Relaxed crystal structures

Bi5Cu2O12 (C2/m), relaxed in r2SCAN:
{"group": "C2/m", "cell": {"a": 12.518, "b": 6.038, "c": 7.056, "beta": 107.5}, "sites": [["Bi", "2a", 0, 0, 0], ["Bi", "4i", 0.3139, 0, 0.6587], ["Bi", "4i", 0.3161, 0, 0.1503], ["Cu", "4h", 0, 0.2401, 0.5], ["O", "4i", 0.0011, 0, 0.6924], ["O", "4i", 0.5007, 0, 0.6856], ["O", "8j", 0.1314, 0.2384, 0.0696], ["O", "8j", 0.1645, 0.2676, 0.5869]]}

KCo2Se3 (P21/m), relaxed in r2SCAN:
{"group": "P2_1/m", "cell": {"a": 8.346, "b": 3.676, "c": 9.773, "beta": 118.2}, "sites": [["K", "2e", 0.0255, 0.25, 0.2505], ["Co", "2e", 0.4817, 0.25, 0.1482], ["Co", "2e", 0.5131, 0.25, 0.592], ["Se", "2e", 0.3453, 0.25, 0.8743], ["Se", "2e", 0.6807, 0.25, 0.4367], ["Se", "2e", 0.7213, 0.25, 0.859]]}

KCo2Se3 (Cmcm), relaxed in r2SCAN:
{"group": "Cmcm", "cell": {"a": 9.36, "b": 11.85, "c": 5.39}, "sites": [["K", "4c", 0.5, 0.17, 0.25], ["Co", "8e", 0.3514, 0.5, 0], ["Se", "4c", 0.5, 0.6163, 0.25], ["Se", "8g", 0.2187, 0.3808, 0.25]]}

KCo2Se3 (P21/m), relaxed in r2SCANh:
{"group": "P2_1/m", "cell": {"a": 8.338, "b": 3.709, "c": 10.013, "beta": 118.45}, "sites": [["K", "2e", 0.0238, 0.25, 0.2464], ["Co", "2e", 0.4745, 0.25, 0.1379], ["Co", "2e", 0.5244, 0.25, 0.6055], ["Se", "2e", 0.3465, 0.25, 0.8733], ["Se", "2e", 0.6766, 0.25, 0.4393], ["Se", "2e", 0.7263, 0.25, 0.8684]]}

KCo2Se3 (Cmcm), relaxed in r2SCANh:
{"group": "Cmcm", "cell": {"a": 9.476, "b": 11.833, "c": 5.396}, "sites": [["K", "4c", 0.5, 0.1689, 0.25], ["Co", "8e", 0.3524, 0.5, 0], ["Se", "4c", 0.5, 0.6185, 0.25], ["Se", "8g", 0.2205, 0.3808, 0.25]]}

CrAl3 (I4/mmm), no spin, relaxed in r2SCAN:
{"group": "I4/mmm", "cell": {"a": 3.727, "c": 7.991}, "sites": [["Cr", "2a", 0, 0, 0], ["Al", "2b", 0, 0, 0.5], ["Al", "4d", 0, 0.5, 0.25]]}

Fe4Al3Si (P4/mmm), relaxed in PBEsol:
{"group": "P4/mmm", "cell": {"a": 2.805, "c": 11.319}, "sites": [["Fe", "2g", 0, 0, 0.1274], ["Fe", "2g", 0, 0, 0.3855], ["Al", "1c", 0.5, 0.5, 0], ["Al", "2h", 0.5, 0.5, 0.2542], ["Si", "1d", 0.5, 0.5, 0.5]]}
